Relaxed structures from a DFT study of Ge on C's site in SiC (P63mc); 4H polytype, hexagonal (h) C site, neutral

They can include metastable forms, forms that only their symmetry keeps from distorting, and reference structures, such as a clean host or a free molecule. Many lattices were held, and may come from another functional.

A supercell with the defect (35 C, 1 Ge and 36 Si atoms), relaxed in r2SCAN:
72
Lattice="9.228 0 0 4.614 7.9917 0 0 0 10.0714" pbc="T T T"
Si 4.611 2.665 0.011
Si 3.075 5.324 0.011
Si 6.146 5.324 0.011
Si 9.225 5.325 0.003
Si 7.686 7.99 0.003
Si 10.764 7.99 0.003
C 1.575 2.685 1.809
C 7.653 2.684 1.809
C 4.614 7.948 1.809
C 3.074 0.001 1.894
C 6.154 0.001 1.894
C 4.614 2.664 1.889
C 3.077 5.326 1.889
C 6.151 5.327 1.889
C 9.228 5.325 1.894
Si 9.231 1.778 2.227
Si 3.078 1.785 2.512
Si 6.155 1.785 2.512
Si 4.617 4.442 2.518
Si 7.687 4.438 2.512
Si 10.774 4.438 2.512
Si 6.148 7.102 2.512
Si 9.231 7.105 2.524
Si 12.313 7.102 2.512
C 3.132 1.784 4.408
C 6.108 1.784 4.409
Ge 9.234 1.782 4.4
C 4.62 4.446 4.414
C 7.67 4.487 4.408
C 10.799 4.488 4.409
C 6.181 7.065 4.409
C 9.234 7.11 4.412
C 12.287 7.066 4.408
Si 3.078 0.003 5.032
Si 6.155 0.004 5.032
Si 4.616 2.665 5.033
Si 6.157 5.332 5.033
Si 9.231 5.331 5.032
Si 12.305 5.333 5.033
Si 1.751 2.788 5.138
Si 7.483 2.788 5.138
Si 4.617 7.753 5.138
C 4.614 2.666 6.924
C 3.079 5.327 6.924
C 6.151 5.326 6.924
C 9.229 5.329 6.919
C 7.692 7.991 6.919
C 10.765 7.991 6.919
C 1.577 2.686 6.992
C 7.652 2.686 6.992
C 4.614 7.947 6.992
Si 1.544 0.881 7.555
Si 4.612 0.888 7.555
Si 7.68 0.881 7.555
Si 3.099 3.564 7.587
Si 6.124 3.564 7.587
Si 9.226 3.559 7.555
Si 4.612 6.184 7.587
Si 7.686 6.212 7.555
Si 10.766 6.212 7.555
C 1.536 0.88 9.438
C 7.68 0.88 9.438
C 3.094 3.561 9.45
C 6.121 3.561 9.45
C 9.222 3.551 9.438
C 4.608 6.182 9.45
C 4.608 0.885 9.451
C 7.682 6.21 9.451
C 10.761 6.21 9.451
Si 1.559 2.676 10.024
Si 7.662 2.676 10.024
Si 4.611 7.961 10.024

A supercell with the defect (127 C, 1 Ge and 128 Si atoms), relaxed in r2SCAN:
256
Lattice="12.304 0 0 6.152 10.6556 0 0 0 20.1428" pbc="T T T"
Si 6.151 0 -0.001
Si 10.764 7.99 -0.001
Si 13.842 7.99 -0.001
C 1.576 2.686 1.805
C 10.727 2.687 1.805
C 6.152 10.61 1.805
C 3.073 0.002 1.89
C 6.152 0.001 1.888
C 9.232 0.002 1.891
C 4.617 2.668 1.877
C 7.686 2.668 1.877
C 3.081 5.329 1.877
C 6.152 5.328 1.88
C 9.222 5.329 1.877
C 12.304 5.324 1.89
C 4.616 7.986 1.877
C 7.688 7.986 1.877
C 10.765 7.991 1.888
C 13.843 7.991 1.888
Si 12.304 1.776 2.228
Si 3.081 1.785 2.508
Si 6.153 1.78 2.513
Si 9.224 1.786 2.508
Si 4.617 4.442 2.514
Si 7.688 4.442 2.514
Si 10.757 4.44 2.508
Si 13.852 4.44 2.508
Si 6.153 7.101 2.514
Si 9.226 7.103 2.514
Si 12.305 7.103 2.519
Si 15.384 7.102 2.514
Si 7.686 9.76 2.508
Si 10.766 9.769 2.519
Si 13.844 9.769 2.519
Si 16.924 9.759 2.508
C 3.151 1.783 4.411
C 6.154 1.776 4.409
C 9.156 1.785 4.411
Ge 12.305 1.777 4.408
C 4.622 4.445 4.413
C 7.686 4.445 4.413
C 10.727 4.502 4.41
C 13.885 4.502 4.411
C 6.154 7.098 4.413
C 9.231 7.106 4.41
C 12.306 7.107 4.413
C 15.381 7.106 4.409
C 7.724 9.704 4.41
C 16.889 9.702 4.41
C 10.769 9.769 4.413
C 13.843 9.769 4.413
Si 3.078 0 5.036
Si 6.153 0.001 5.035
Si 9.228 0 5.035
Si 4.651 2.668 5.039
Si 7.655 2.668 5.039
Si 6.153 5.329 5.04
Si 12.305 5.33 5.036
Si 3.098 5.359 5.039
Si 9.208 5.358 5.039
Si 4.6 7.96 5.039
Si 7.706 7.96 5.039
Si 10.767 7.992 5.035
Si 13.843 7.993 5.035
Si 1.763 2.794 5.139
Si 10.543 2.795 5.139
Si 6.153 10.397 5.139
C 3.076 0 6.925
C 6.152 0.001 6.924
C 9.229 0.001 6.925
C 4.621 2.669 6.933
C 7.684 2.669 6.933
C 3.083 5.331 6.933
C 6.152 5.328 6.932
C 9.221 5.331 6.933
C 12.304 5.328 6.925
C 4.615 7.984 6.933
C 7.689 7.984 6.933
C 10.765 7.991 6.924
C 13.843 7.991 6.924
C 1.579 2.688 6.999
C 10.725 2.689 6.999
C 6.153 10.608 6.999
Si 1.543 0.884 7.568
Si 4.615 0.889 7.558
Si 7.688 0.889 7.558
Si 10.76 0.884 7.568
Si 3.101 3.566 7.604
Si 6.151 3.553 7.568
Si 9.201 3.567 7.604
Si 12.303 3.558 7.569
Si 4.615 6.214 7.568
Si 7.688 6.214 7.568
Si 10.763 6.215 7.558
Si 13.844 6.215 7.558
Si 6.151 8.848 7.604
Si 9.226 8.877 7.558
Si 12.303 8.879 7.554
Si 15.38 8.877 7.558
C 12.302 8.878 9.448
C 1.537 0.886 9.459
C 4.612 0.888 9.452
C 7.688 0.888 9.452
C 10.763 0.886 9.46
C 3.088 3.558 9.482
C 6.15 3.551 9.46
C 9.212 3.558 9.482
C 12.302 3.551 9.459
C 4.613 6.213 9.46
C 7.687 6.214 9.459
C 10.763 6.213 9.452
C 13.841 6.213 9.452
C 6.15 8.862 9.482
C 9.225 8.877 9.452
C 15.379 8.877 9.452
Si 1.54 2.665 10.08
Si 4.619 2.663 10.088
Si 7.683 2.663 10.088
Si 10.762 2.665 10.08
Si 3.077 5.332 10.088
Si 6.151 5.327 10.082
Si 9.224 5.332 10.088
Si 12.303 5.328 10.077
Si 4.61 7.986 10.088
Si 7.692 7.986 10.088
Si 10.765 7.991 10.073
Si 13.841 7.991 10.073
Si 6.151 10.651 10.08
Si 9.228 10.654 10.077
Si 12.303 10.654 10.073
Si 15.378 10.654 10.077
C 0 -0.001 11.964
C 3.077 -0.001 11.962
C 6.152 -0.001 11.96
C 9.227 -0.001 11.962
C 1.538 2.664 11.964
C 4.617 2.662 11.969
C 7.687 2.662 11.969
C 10.765 2.664 11.964
C 6.152 5.328 11.966
C 9.228 5.331 11.969
C 12.304 5.329 11.962
C 15.379 5.331 11.969
C 7.693 7.99 11.969
C 10.767 7.992 11.96
C 13.841 7.992 11.96
C 16.915 7.99 11.969
Si 3.077 1.776 12.592
Si 6.153 1.773 12.596
Si 9.228 1.776 12.592
Si 12.305 1.777 12.591
Si 4.615 4.44 12.595
Si 7.691 4.44 12.595
Si 10.767 4.441 12.592
Si 13.842 4.441 12.592
Si 6.153 7.104 12.595
Si 9.232 7.106 12.596
Si 12.305 7.106 12.591
Si 15.378 7.106 12.596
Si 7.692 9.768 12.592
Si 10.768 9.768 12.591
Si 13.842 9.768 12.591
Si 16.918 9.768 12.592
C 3.078 1.777 14.482
C 6.154 1.774 14.484
C 9.23 1.777 14.482
C 12.306 1.778 14.481
C 4.616 4.442 14.484
C 7.692 4.441 14.484
C 10.769 4.442 14.482
C 13.843 4.442 14.482
C 6.154 7.106 14.484
C 9.233 7.107 14.484
C 12.306 7.107 14.483
C 15.379 7.107 14.484
C 7.693 9.77 14.482
C 10.769 9.769 14.483
C 13.843 9.769 14.483
C 16.919 9.769 14.482
Si 0.001 0.001 15.101
Si 3.079 0 15.103
Si 6.153 0 15.108
Si 9.227 0 15.103
Si 1.539 2.665 15.101
Si 4.616 2.663 15.103
Si 7.69 2.663 15.103
Si 10.767 2.665 15.101
Si 6.153 5.329 15.105
Si 9.23 5.331 15.103
Si 12.305 5.331 15.103
Si 15.38 5.331 15.103
Si 7.693 7.992 15.103
Si 10.768 7.993 15.108
Si 13.842 7.993 15.108
Si 16.917 7.992 15.103
C 6.152 -0.001 16.994
C 1.54 2.665 16.984
C 4.617 2.662 16.985
C 7.687 2.662 16.985
C 10.764 2.665 16.984
C 6.152 5.328 16.989
C 9.229 5.332 16.985
C 12.304 5.331 16.988
C 15.38 5.332 16.985
C 7.694 7.99 16.985
C 10.767 7.992 16.994
C 13.841 7.992 16.994
C 16.915 7.99 16.985
C 6.152 10.653 16.984
C 9.231 10.654 16.988
C 15.377 10.654 16.988
Si 1.54 0.886 17.609
Si 4.614 0.887 17.622
Si 7.689 0.887 17.622
Si 10.763 0.886 17.609
Si 3.083 3.556 17.605
Si 6.151 3.551 17.617
Si 9.22 3.556 17.605
Si 12.303 3.555 17.609
Si 4.613 6.215 17.618
Si 7.689 6.215 17.618
Si 10.766 6.216 17.622
Si 13.841 6.216 17.622
Si 6.151 8.87 17.605
Si 9.228 8.879 17.622
Si 12.303 8.879 17.626
Si 15.379 8.879 17.622
C 1.539 0.885 19.497
C 4.612 0.887 19.516
C 7.688 0.887 19.516
C 10.761 0.885 19.496
C 3.091 3.56 19.485
C 6.15 3.551 19.509
C 9.208 3.56 19.485
C 12.302 3.553 19.497
C 4.613 6.213 19.509
C 7.687 6.213 19.509
C 10.764 6.214 19.516
C 13.84 6.214 19.516
C 6.15 8.858 19.485
C 9.226 8.878 19.516
C 12.302 8.878 19.52
C 15.378 8.878 19.516
Si 3.073 0 20.138
Si 9.229 0 20.138
Si 1.561 2.677 20.086
Si 4.616 2.667 20.132
Si 7.686 2.667 20.132
Si 10.741 2.677 20.086
Si 3.079 5.328 20.132
Si 6.151 5.327 20.134
Si 9.223 5.328 20.132
Si 12.303 5.324 20.138
Si 4.614 7.986 20.132
Si 7.687 7.987 20.132
Si 6.151 10.627 20.086

A supercell with the defect (35 C, 1 Ge and 36 Si atoms), relaxed in HSE06 with r2SCAN's correction to the forces for the k-mesh:
72
Lattice="9.2062 0 0 4.6031 7.9728 0 0 0 10.0483" pbc="T T T"
Si 4.6 2.658 0.011
Si 3.068 5.312 0.011
Si 6.132 5.312 0.011
Si 9.203 5.312 0.003
Si 7.668 7.971 0.003
Si 10.738 7.971 0.003
C 1.572 2.679 1.804
C 7.634 2.678 1.804
C 4.603 7.929 1.804
C 3.066 0 1.89
C 6.139 0 1.89
C 4.603 2.658 1.885
C 3.069 5.314 1.885
C 6.136 5.314 1.885
C 9.206 5.312 1.89
Si 9.209 1.773 2.216
Si 3.07 1.78 2.506
Si 6.141 1.78 2.507
Si 4.606 4.431 2.513
Si 7.669 4.426 2.506
Si 10.748 4.427 2.507
Si 6.133 7.086 2.507
Si 9.209 7.089 2.518
Si 12.284 7.086 2.506
C 3.124 1.779 4.398
C 6.094 1.779 4.398
Ge 9.213 1.778 4.388
C 4.609 4.435 4.404
C 7.652 4.476 4.397
C 10.773 4.477 4.398
C 6.166 7.05 4.398
C 12.258 7.05 4.397
C 9.212 7.093 4.402
Si 3.071 0.004 5.021
Si 6.141 0.004 5.021
Si 4.606 2.659 5.021
Si 6.143 5.319 5.021
Si 9.209 5.317 5.02
Si 12.276 5.32 5.021
Si 1.749 2.783 5.128
Si 7.463 2.783 5.128
Si 4.606 7.732 5.128
C 4.603 2.659 6.908
C 3.071 5.315 6.908
C 6.137 5.314 6.908
C 9.207 5.317 6.903
C 7.674 7.972 6.903
C 10.739 7.972 6.903
C 1.574 2.68 6.978
C 7.634 2.68 6.978
C 4.604 7.928 6.978
Si 1.541 0.879 7.537
Si 4.601 0.885 7.538
Si 7.661 0.879 7.537
Si 9.204 3.551 7.537
Si 7.668 6.198 7.538
Si 10.74 6.198 7.538
Si 3.093 3.556 7.57
Si 6.109 3.556 7.57
Si 4.601 6.168 7.57
C 1.532 0.878 9.417
C 4.597 0.882 9.429
C 7.661 0.878 9.417
C 9.2 3.543 9.417
C 3.088 3.553 9.428
C 6.106 3.553 9.428
C 4.597 6.167 9.428
C 7.664 6.195 9.429
C 10.736 6.195 9.429
Si 1.556 2.67 9.999
Si 7.644 2.67 9.999
Si 4.6 7.942 9.999

A supercell with the defect (35 C, 1 Ge and 36 Si atoms), relaxed in PBEsol with r2SCAN's correction to the forces for the k-mesh:
72
Lattice="9.2371 0 0 4.6185 7.9995 0 0 0 10.0796" pbc="T T T"
Si 4.615 2.667 0.012
Si 3.078 5.329 0.012
Si 6.152 5.329 0.012
Si 9.233 5.33 0.003
Si 7.693 7.998 0.003
Si 10.774 7.998 0.003
C 1.578 2.688 1.81
C 7.659 2.688 1.81
C 4.619 7.953 1.81
C 3.077 0 1.896
C 6.16 0 1.896
C 4.619 2.666 1.892
C 3.079 5.331 1.892
C 6.157 5.332 1.892
C 9.237 5.33 1.896
Si 9.239 1.779 2.216
Si 3.08 1.786 2.515
Si 6.162 1.786 2.515
Si 4.621 4.446 2.52
Si 7.695 4.441 2.515
Si 10.784 4.441 2.515
Si 6.154 7.11 2.515
Si 9.24 7.112 2.526
Si 12.325 7.11 2.514
C 3.135 1.783 4.41
C 6.115 1.785 4.411
Ge 9.243 1.784 4.401
C 4.625 4.45 4.417
C 7.68 4.493 4.41
C 10.808 4.493 4.412
C 6.189 7.074 4.411
C 9.244 7.117 4.416
C 12.299 7.075 4.41
Si 3.081 0.004 5.036
Si 6.162 0.005 5.036
Si 4.621 2.668 5.037
Si 6.163 5.337 5.037
Si 9.24 5.336 5.036
Si 12.318 5.339 5.037
Si 1.759 2.795 5.146
Si 7.485 2.796 5.146
Si 4.623 7.753 5.146
C 4.619 2.668 6.928
C 3.081 5.332 6.928
C 6.158 5.332 6.928
C 9.238 5.335 6.925
C 7.7 7.998 6.924
C 10.776 7.999 6.924
C 1.578 2.688 7.002
C 7.661 2.688 7.002
C 4.619 7.956 7.002
Si 1.546 0.882 7.561
Si 4.616 0.888 7.561
Si 7.688 0.882 7.561
Si 3.104 3.569 7.594
Si 6.129 3.569 7.594
Si 9.235 3.562 7.561
Si 4.617 6.187 7.593
Si 7.694 6.218 7.561
Si 10.776 6.219 7.561
C 1.537 0.881 9.447
C 7.687 0.881 9.447
C 9.23 3.555 9.447
C 4.612 0.885 9.459
C 3.098 3.565 9.458
C 6.125 3.565 9.458
C 4.612 6.186 9.458
C 7.689 6.215 9.459
C 10.772 6.215 9.459
Si 1.561 2.679 10.029
Si 7.669 2.678 10.029
Si 4.615 7.968 10.029
